Relaxed point defects in Sb2Ca3 (Pnma)

Each is one defect in a periodic cell, named by the atoms that it adds and removes. Nearby atoms may have rearranged, and its site needn't be the most stable one. Unless it was free, the lattice is the bulk crystal's, which may come from another functional.

One interstitial H atom (Ca36HSb24, charge +1), loosely relaxed in r2SCAN+rVV10:
61
Lattice="0 0 11.5534 12.1856 0 0 0 13.6726 0" pbc="T T T"
Sb 2.367 3.431 0.006
Sb 2.367 12.521 0.005
Sb 9.878 1.141 0.198
Ca 7.469 7.979 0.615
Ca 7.468 3.431 0.653
Ca 7.469 12.524 0.652
Ca 11.628 3.589 1.402
Ca 11.614 7.976 1.428
Ca 11.627 12.368 1.406
Ca 2.802 1.141 2.239
Sb 5.959 1.139 2.189
Sb 5.992 5.712 2.201
Sb 5.991 10.247 2.204
Ca 2.782 5.725 2.287
Ca 2.783 10.227 2.289
Sb 11.973 1.142 3.418
Ca 8.757 1.142 3.488
Ca 8.858 5.718 3.479
Ca 8.858 10.242 3.48
Sb 12.092 5.723 3.587
Sb 12.092 10.233 3.586
Ca 5.503 3.438 4.313
Ca 5.524 7.976 4.338
Ca 5.504 12.518 4.316
H 0.501 1.137 5.094
Ca 1.399 3.47 5.151
Ca 1.4 7.978 5.167
Ca 1.397 12.485 5.152
Sb 3.655 1.139 5.741
Sb 8.442 3.423 5.743
Sb 8.443 12.536 5.748
Sb 3.699 5.693 5.818
Sb 8.453 7.981 5.764
Sb 3.7 10.259 5.813
Ca 10.687 1.141 6.406
Ca 10.754 5.696 6.411
Ca 10.757 10.26 6.41
Ca 6.61 1.142 7.194
Ca 6.638 5.696 7.232
Ca 6.635 10.26 7.233
Sb 0.05 3.388 7.965
Sb 0.054 7.978 7.963
Sb 0.051 12.57 7.965
Ca 3.293 3.406 8.083
Ca 3.283 7.98 8.094
Ca 3.292 12.543 8.083
Ca 9.36 7.978 9.218
Ca 9.396 3.408 9.288
Sb 6.153 7.979 9.343
Ca 9.393 12.552 9.281
Sb 6.19 3.4 9.35
Sb 6.188 12.561 9.351
Ca 0.55 1.142 10.13
Ca 0.552 5.713 10.054
Ca 0.555 10.244 10.052
Ca 4.694 1.143 10.905
Ca 4.695 5.696 10.913
Ca 4.694 10.26 10.913
Sb 9.78 5.72 11.497
Sb 2.365 7.976 11.548
Sb 9.782 10.241 11.497
